Relaxed structures from a DFT study of one Cs atom on free-standing monolayer 1H-WSe2 with one W vacancy

They can include metastable forms and reference structures, such as a clean host or a free molecule. Learned potentials proposed many of the starting structures, and made any amorphous part.

A slab (CsSe54W26, net moment 1 μB), relaxed in r2SCAN+rVV10:
81
Lattice="14.8463 8.5715 0 -14.8463 8.5715 0 0 0 17" pbc="T T F"
Se -13.012 7.512 5.337
Se -9.807 7.59 5.448
Se 3.373 13.267 5.446
Se 3.236 1.905 5.514
Se -8.2 4.734 5.495
Se -4.922 4.743 5.537
Se 1.636 4.805 5.533
Se 4.928 4.763 5.511
Se 8.229 4.761 5.525
Se -6.568 7.606 5.502
Se -3.291 7.627 5.521
Se -0.009 7.632 5.527
Se 3.291 7.632 5.514
Se 6.594 7.607 5.52
Se -8.265 10.48 5.5
Se -4.965 10.474 5.513
Se -1.66 10.491 5.51
Se 1.638 10.487 5.499
Se 4.975 10.455 5.502
Se 8.278 10.463 5.536
Se -3.349 13.318 5.525
Se -0.032 13.389 5.51
Se -3.259 1.882 5.614
Se -1.648 4.759 5.569
Se 9.897 7.618 5.564
Se 0.005 1.82 5.738
Se -1.595 16.217 5.711
W -9.864 5.694 7.131
W -11.486 8.499 7.08
W 1.748 14.272 7.075
W -4.943 2.854 7.229
W 1.592 2.932 7.215
W 4.923 2.852 7.166
W -6.582 5.707 7.18
W -3.305 5.744 7.206
W 0 5.748 7.217
W 3.3 5.737 7.189
W 6.573 5.704 7.188
W 9.867 5.696 7.213
W -8.224 8.565 7.156
W -4.948 8.573 7.181
W -1.653 8.597 7.189
W 1.645 8.596 7.18
W 4.947 8.569 7.181
W 8.219 8.56 7.204
W -6.622 11.42 7.179
W -3.319 11.416 7.186
W 3.317 11.41 7.156
W 6.612 11.417 7.179
W -0.007 11.454 7.163
W -1.75 14.297 7.203
W -1.659 2.903 7.296
W 11.499 8.557 7.29
Se -13.24 7.645 8.597
Se -8.243 4.758 8.831
Se -9.876 7.594 8.798
Se -6.597 7.616 8.841
Se -11.593 10.412 8.785
Se -8.277 10.463 8.833
Se -4.973 10.47 8.849
Se -1.643 10.507 8.848
Se 1.645 10.509 8.832
Se 4.952 10.476 8.841
Se 3.33 13.327 8.798
Se 0.03 13.411 8.776
Se 4.926 4.742 8.85
Se 8.209 4.739 8.859
Se -4.952 4.779 8.872
Se -1.665 4.844 8.902
Se 1.661 4.823 8.883
Se 3.292 7.644 8.85
Se 6.568 7.604 8.861
Se 9.819 7.589 8.898
Se -3.302 7.653 8.862
Se 0 7.664 8.861
Se 8.232 10.47 8.87
Se 11.53 10.483 8.929
Se -3.347 13.294 8.878
Se -0.007 2.068 8.99
Se 13.057 7.548 8.969
Cs 0.154 17.044 11.663

A slab (CsSe54W26, net moment 1 μB), relaxed in r2SCAN+rVV10:
81
Lattice="14.8463 8.5715 0 -14.8463 8.5715 0 0 0 17" pbc="T T F"
Se -8.21 4.744 5.445
Se 8.205 4.743 5.443
Se -13.094 7.558 5.422
Se -9.851 7.603 5.441
Se -6.58 7.602 5.448
Se 6.576 7.602 5.447
Se 9.843 7.602 5.433
Se 13.076 7.552 5.394
Se -4.974 10.456 5.441
Se -1.651 10.481 5.434
Se 1.65 10.481 5.436
Se 4.971 10.456 5.442
Se -3.381 13.275 5.401
Se 3.377 13.277 5.407
Se 0.001 13.389 5.427
Se -3.245 1.898 5.505
Se 3.242 1.894 5.515
Se -4.922 4.752 5.463
Se -1.637 4.764 5.508
Se 1.636 4.762 5.51
Se 4.918 4.75 5.466
Se -3.289 7.621 5.457
Se -0.001 7.621 5.47
Se 3.287 7.62 5.458
Se -8.278 10.471 5.458
Se 8.273 10.472 5.455
Se -0.001 1.741 5.77
W -1.769 14.289 7.035
W 1.768 14.288 7.045
W -4.932 2.855 7.139
W 4.93 2.855 7.144
W -6.576 5.702 7.122
W -3.304 5.737 7.142
W 3.302 5.737 7.144
W 6.574 5.702 7.122
W -11.48 8.536 7.129
W 11.479 8.536 7.112
W -8.22 8.559 7.117
W -4.947 8.567 7.118
W -1.649 8.594 7.122
W 1.647 8.594 7.123
W 4.945 8.566 7.118
W 8.218 8.559 7.114
W -6.617 11.415 7.114
W -3.32 11.41 7.1
W 3.319 11.409 7.102
W 6.615 11.415 7.114
W -0.001 11.455 7.084
W -4.984 14.261 7.097
W 4.982 14.261 7.103
W -1.625 2.902 7.221
W 1.622 2.902 7.226
W -0.001 5.744 7.17
Se -13.143 7.601 8.698
Se 13.16 7.611 8.667
Se -0.003 13.429 8.675
Se -4.942 4.76 8.804
Se -1.668 4.833 8.844
Se 1.665 4.834 8.846
Se 4.941 4.762 8.807
Se -9.839 7.584 8.784
Se -6.581 7.607 8.789
Se -3.296 7.649 8.796
Se 3.295 7.65 8.797
Se 6.582 7.608 8.788
Se 9.844 7.586 8.776
Se -0.002 7.668 8.804
Se -11.548 10.441 8.814
Se 11.547 10.437 8.805
Se -8.25 10.464 8.789
Se -4.96 10.471 8.778
Se -1.642 10.514 8.768
Se 1.639 10.514 8.77
Se 4.96 10.47 8.779
Se 8.251 10.463 8.787
Se -6.618 13.318 8.778
Se -3.335 13.313 8.76
Se 3.335 13.31 8.766
Se 6.619 13.316 8.781
Se -0.002 2.093 8.995
Cs -0.014 17.005 11.606

A slab (CsSe54W26, net moment 1 μB), relaxed in r2SCAN+rVV10:
81
Lattice="14.8463 8.5715 0 -14.8463 8.5715 0 0 0 17" pbc="T T F"
Se -1.835 16.061 5.337
Se 9.804 7.566 5.447
Se -3.374 13.245 5.446
Se -3.238 1.882 5.512
Se -4.931 4.74 5.51
Se 4.92 4.72 5.536
Se -1.639 4.784 5.53
Se -6.596 7.584 5.519
Se -3.294 7.609 5.513
Se 0.007 7.611 5.526
Se 3.289 7.605 5.52
Se 6.566 7.583 5.502
Se -8.28 10.44 5.536
Se -4.977 10.433 5.502
Se -1.64 10.464 5.498
Se 1.659 10.469 5.51
Se 4.963 10.451 5.513
Se 8.262 10.457 5.499
Se -6.648 13.283 5.494
Se 3.345 13.296 5.527
Se 6.615 13.31 5.525
Se 0.03 13.365 5.511
Se 1.646 4.738 5.566
Se -9.899 7.595 5.565
Se -11.59 10.43 5.612
Se -0.006 1.805 5.727
Se 1.587 16.197 5.717
W 11.484 8.475 7.079
W -4.984 14.243 7.131
W -1.748 14.248 7.076
W -1.594 2.911 7.21
W -6.575 5.681 7.188
W -3.302 5.714 7.187
W -0.002 5.726 7.215
W 3.303 5.721 7.204
W 6.58 5.685 7.179
W -8.221 8.538 7.204
W -4.949 8.546 7.18
W 8.222 8.542 7.156
W -1.647 8.573 7.179
W 1.651 8.574 7.188
W 4.946 8.55 7.18
W -9.906 11.402 7.228
W -6.614 11.394 7.179
W -3.319 11.388 7.155
W 0.006 11.43 7.163
W 3.317 11.393 7.186
W 6.62 11.397 7.179
W 9.921 11.4 7.165
W 4.977 14.245 7.213
W 1.746 14.274 7.205
W 1.657 2.881 7.292
W -11.502 8.533 7.29
Se -1.608 16.193 8.597
Se -4.928 4.719 8.849
Se -3.294 7.62 8.849
Se 6.595 7.593 8.84
Se 9.874 7.572 8.798
Se 4.971 10.447 8.849
Se 8.275 10.44 8.832
Se 11.593 10.389 8.782
Se -4.954 10.453 8.84
Se -1.648 10.485 8.832
Se 1.641 10.483 8.848
Se -6.606 13.307 8.831
Se -3.332 13.304 8.797
Se -0.033 13.386 8.778
Se -1.663 4.8 8.881
Se 1.662 4.821 8.899
Se 4.95 4.755 8.87
Se -9.821 7.567 8.898
Se -6.57 7.581 8.861
Se -0.002 7.641 8.86
Se 3.299 7.63 8.861
Se -8.234 10.447 8.87
Se -11.533 10.461 8.928
Se 3.345 13.27 8.879
Se 6.635 13.287 8.859
Se 0.006 2.042 8.981
Se 1.789 16.095 8.974
Cs -0.156 17.03 11.664

A slab (CsSe54W26, net moment 1 μB), relaxed in r2SCAN+rVV10:
81
Lattice="14.8463 8.5715 0 -14.8463 8.5715 0 0 0 17" pbc="T T F"
Cs 14.687 8.479 5.335
Se 0.006 2.058 8.024
Se -13.054 7.539 8.016
Se -1.662 4.816 8.121
Se 1.662 4.839 8.101
Se 4.95 4.773 8.13
Se -9.82 7.585 8.099
Se -6.569 7.598 8.138
Se 3.3 7.647 8.139
Se -0.002 7.658 8.141
Se -11.533 10.481 8.07
Se -8.233 10.464 8.129
Se 3.345 13.287 8.118
Se 6.636 13.304 8.14
Se -4.927 4.736 8.152
Se -3.294 7.637 8.151
Se 6.595 7.611 8.16
Se 9.874 7.589 8.203
Se 11.595 10.405 8.222
Se -4.954 10.47 8.159
Se -1.648 10.502 8.167
Se 1.642 10.5 8.15
Se 4.972 10.464 8.151
Se 8.276 10.457 8.169
Se -6.606 13.324 8.169
Se -3.333 13.321 8.202
Se -0.034 13.401 8.219
Se -1.607 16.211 8.404
W 1.66 2.898 9.707
W -11.503 8.552 9.705
W -4.925 2.846 9.837
W -1.592 2.93 9.794
W -6.575 5.698 9.812
W -3.302 5.731 9.814
W -0.002 5.743 9.786
W 3.303 5.739 9.796
W 6.58 5.702 9.821
W -8.221 8.555 9.795
W -4.949 8.563 9.819
W -1.647 8.59 9.821
W 1.652 8.592 9.812
W 4.946 8.568 9.82
W 8.222 8.559 9.845
W -9.905 11.419 9.771
W -6.614 11.411 9.821
W -3.319 11.405 9.843
W 0.006 11.448 9.835
W 3.317 11.41 9.812
W 6.62 11.414 9.821
W 1.745 14.292 9.788
W 4.977 14.262 9.784
W 11.484 8.489 9.924
W -4.985 14.26 9.869
W -1.747 14.264 9.922
Se -0.007 1.827 11.279
Se 1.579 16.219 11.27
Se 1.647 4.755 11.434
Se -9.902 7.613 11.432
Se -11.589 10.446 11.386
Se -3.237 1.898 11.489
Se 4.921 4.736 11.464
Se -8.233 4.757 11.474
Se -4.931 4.758 11.49
Se -1.639 4.804 11.473
Se -6.597 7.602 11.48
Se -3.294 7.628 11.487
Se 0.008 7.629 11.475
Se 3.289 7.622 11.481
Se 6.566 7.601 11.498
Se -8.279 10.457 11.463
Se -4.976 10.45 11.498
Se -1.64 10.482 11.5
Se 1.659 10.487 11.489
Se 4.962 10.47 11.486
Se 8.262 10.474 11.502
Se -6.648 13.299 11.505
Se 3.343 13.316 11.469
Se 0.031 13.383 11.487
Se 9.803 7.582 11.554
Se -3.373 13.262 11.553
Se -1.838 16.076 11.665

A slab (CsSe54W26, net moment 1 μB), relaxed in r2SCAN+rVV10:
81
Lattice="14.8463 8.5715 0 -14.8463 8.5715 0 0 0 17" pbc="T T F"
Cs 0.026 3.115 5.375
Se -13.051 7.557 7.941
Se -3.384 13.275 8.041
Se 3.372 13.291 8.022
Se -0.004 13.382 8.04
Se -1.766 16.11 8.032
Se 3.256 1.918 8.115
Se -8.203 4.748 8.072
Se -4.917 4.744 8.106
Se 8.212 4.747 8.076
Se 4.931 4.762 8.092
Se -9.843 7.61 8.056
Se -6.578 7.603 8.081
Se -3.293 7.622 8.096
Se 0 7.628 8.1
Se 3.294 7.63 8.082
Se 6.585 7.612 8.081
Se 9.852 7.603 8.075
Se -8.266 10.472 8.084
Se -4.972 10.458 8.076
Se -1.655 10.483 8.066
Se 1.656 10.486 8.056
Se 4.979 10.468 8.068
Se 8.289 10.476 8.093
Se -3.214 1.879 8.185
Se -1.638 4.764 8.153
Se 1.641 4.765 8.153
Se 0 1.678 8.435
W 1.748 14.32 9.649
W -9.868 5.696 9.715
W 9.86 5.694 9.736
W -11.508 8.554 9.707
W -8.222 8.561 9.744
W 1.652 8.601 9.746
W 4.947 8.577 9.744
W -6.615 11.418 9.746
W -3.32 11.411 9.736
W 3.319 11.421 9.72
W 6.622 11.422 9.744
W 0.005 11.458 9.704
W -1.754 14.279 9.662
W -4.924 2.852 9.786
W 4.937 2.858 9.761
W -6.575 5.705 9.755
W -3.303 5.737 9.782
W 3.311 5.748 9.769
W 6.58 5.708 9.752
W -0.001 5.754 9.803
W 11.483 8.493 9.785
W -4.95 8.57 9.754
W -1.647 8.598 9.753
W 8.224 8.567 9.751
W -1.584 2.912 9.885
W 1.651 2.884 9.862
Se -13.258 7.658 11.223
Se 13.145 7.609 11.33
Se 0.003 13.43 11.298
Se -8.238 4.755 11.406
Se -4.942 4.761 11.444
Se 4.944 4.764 11.43
Se -9.88 7.597 11.389
Se -6.591 7.61 11.423
Se 6.579 7.616 11.418
Se 9.825 7.579 11.43
Se -3.296 7.655 11.431
Se 0.007 7.677 11.433
Se 3.299 7.658 11.424
Se -11.536 10.437 11.436
Se -8.253 10.465 11.417
Se -4.961 10.475 11.414
Se -1.634 10.52 11.398
Se 1.646 10.524 11.391
Se 4.957 10.486 11.403
Se 8.252 10.469 11.427
Se -6.62 13.318 11.414
Se -3.326 13.32 11.394
Se 3.315 13.335 11.372
Se 1.674 4.834 11.468
Se -1.659 4.851 11.489
Se 11.571 10.433 11.455
Se 0.019 2.083 11.625

A slab (CsSe54W26, net moment 1 μB), relaxed in r2SCAN+rVV10:
81
Lattice="14.8463 8.5715 0 -14.8463 8.5715 0 0 0 17" pbc="T T F"
Cs -0.003 0.163 5.334
Se -1.786 16.081 8.019
Se 1.783 16.082 8.018
Se -9.841 7.576 8.118
Se -6.582 7.579 8.149
Se 6.58 7.579 8.149
Se 9.838 7.576 8.117
Se -8.278 10.444 8.149
Se -4.978 10.435 8.137
Se -1.664 10.443 8.128
Se 1.662 10.443 8.128
Se 4.976 10.435 8.137
Se 8.276 10.445 8.15
Se -6.639 13.289 8.138
Se -3.365 13.257 8.099
Se -0.001 13.292 8.068
Se 3.362 13.257 8.099
Se 6.637 13.289 8.139
Se -3.218 1.872 8.22
Se 3.218 1.873 8.218
Se -4.924 4.721 8.166
Se 4.922 4.721 8.166
Se -1.64 4.77 8.201
Se 1.638 4.77 8.202
Se -3.299 7.6 8.158
Se -0.001 7.603 8.168
Se 3.297 7.6 8.158
Se -0.001 1.83 8.405
W -1.686 14.23 9.705
W 1.684 14.231 9.705
W -6.58 5.676 9.819
W -3.307 5.716 9.843
W 3.305 5.716 9.843
W 6.578 5.676 9.819
W -11.511 8.46 9.79
W -8.229 8.539 9.811
W -4.953 8.549 9.817
W 4.951 8.549 9.818
W 8.227 8.539 9.811
W 11.507 8.458 9.79
W -1.654 8.567 9.819
W 1.652 8.567 9.819
W -9.916 11.387 9.834
W -6.62 11.39 9.81
W -3.324 11.387 9.794
W -0.001 11.413 9.77
W 3.322 11.386 9.794
W 6.618 11.39 9.81
W 9.915 11.387 9.835
W -4.98 14.247 9.783
W 4.978 14.247 9.783
W -1.615 2.926 9.923
W 1.615 2.925 9.922
W -0.001 5.731 9.868
Se -1.59 16.208 11.274
Se 1.585 16.211 11.272
Se -3.3 13.313 11.431
Se 3.297 13.313 11.432
Se -0.001 13.358 11.384
Se -4.946 4.724 11.5
Se 4.944 4.724 11.5
Se -9.865 7.563 11.469
Se -6.591 7.584 11.485
Se -3.305 7.63 11.496
Se 3.303 7.63 11.497
Se 6.589 7.584 11.485
Se 9.862 7.562 11.47
Se -0.001 7.652 11.504
Se -11.579 10.399 11.487
Se -8.257 10.436 11.488
Se 8.256 10.437 11.488
Se 11.578 10.398 11.487
Se -4.962 10.457 11.478
Se -1.647 10.487 11.462
Se 1.645 10.487 11.462
Se 4.96 10.457 11.478
Se -6.608 13.296 11.472
Se 6.606 13.296 11.472
Se -1.671 4.836 11.553
Se 1.669 4.835 11.553
Se -0.001 2.099 11.666

A slab (Se54W26), relaxed in r2SCAN+rVV10:
80
Lattice="14.8463 8.5715 0 -14.8463 8.5715 0 0 0 17" pbc="T T F"
Se 3.279 1.893 6.711
Se -0.002 2.039 6.682
Se 1.658 4.854 6.728
Se -13.083 7.553 6.687
Se -9.814 7.58 6.729
Se -4.931 4.741 6.784
Se -1.662 4.809 6.761
Se 4.947 4.771 6.756
Se 8.249 4.763 6.796
Se -6.571 7.606 6.77
Se -3.295 7.643 6.78
Se 3.301 7.65 6.77
Se 6.602 7.614 6.788
Se 9.9 7.606 6.84
Se -0.005 7.661 6.773
Se 11.589 10.425 6.849
Se -8.242 10.471 6.757
Se -4.952 10.483 6.788
Se -1.649 10.508 6.798
Se 1.64 10.503 6.785
Se 4.971 10.469 6.781
Se 8.275 10.462 6.798
Se -3.308 13.343 6.84
Se 3.333 13.3 6.762
Se 6.632 13.309 6.773
Se -0.023 13.397 6.851
Se 13.303 7.682 7.029
W 1.602 2.919 8.332
W -11.517 8.501 8.334
W 4.929 2.846 8.397
W -1.618 2.923 8.446
W -9.869 5.698 8.423
W -6.579 5.705 8.444
W -3.305 5.738 8.444
W 0 5.748 8.422
W 3.305 5.737 8.426
W 6.581 5.703 8.448
W -8.226 8.565 8.426
W -4.948 8.574 8.448
W 1.651 8.593 8.444
W 4.951 8.571 8.449
W -6.617 11.42 8.448
W 3.317 11.412 8.445
W 1.722 14.281 8.449
W -4.931 2.848 8.472
W 9.873 5.7 8.498
W -1.649 8.595 8.453
W 8.229 8.566 8.473
W -3.314 11.415 8.474
W 0 11.449 8.473
W 6.619 11.418 8.453
W 11.528 8.514 8.553
W -1.71 14.299 8.555
Se -0.017 1.865 9.965
Se 3.225 1.862 9.989
Se 1.61 16.195 9.97
Se -3.257 1.911 10.137
Se 4.92 4.733 10.092
Se 8.205 4.738 10.132
Se -8.232 4.759 10.108
Se -4.936 4.766 10.121
Se -1.645 4.816 10.106
Se 1.645 4.767 10.07
Se -9.895 7.613 10.071
Se -6.597 7.612 10.108
Se -3.297 7.635 10.118
Se 0.005 7.634 10.107
Se 3.294 7.624 10.108
Se 6.574 7.601 10.126
Se -8.288 10.467 10.092
Se -4.977 10.464 10.126
Se -1.647 10.484 10.136
Se 1.659 10.485 10.122
Se 4.964 10.47 10.118
Se 8.257 10.475 10.135
Se 3.349 13.31 10.108
Se 0.026 13.368 10.138
Se 9.827 7.596 10.175
Se -3.355 13.283 10.175
Se 13.033 7.525 10.318
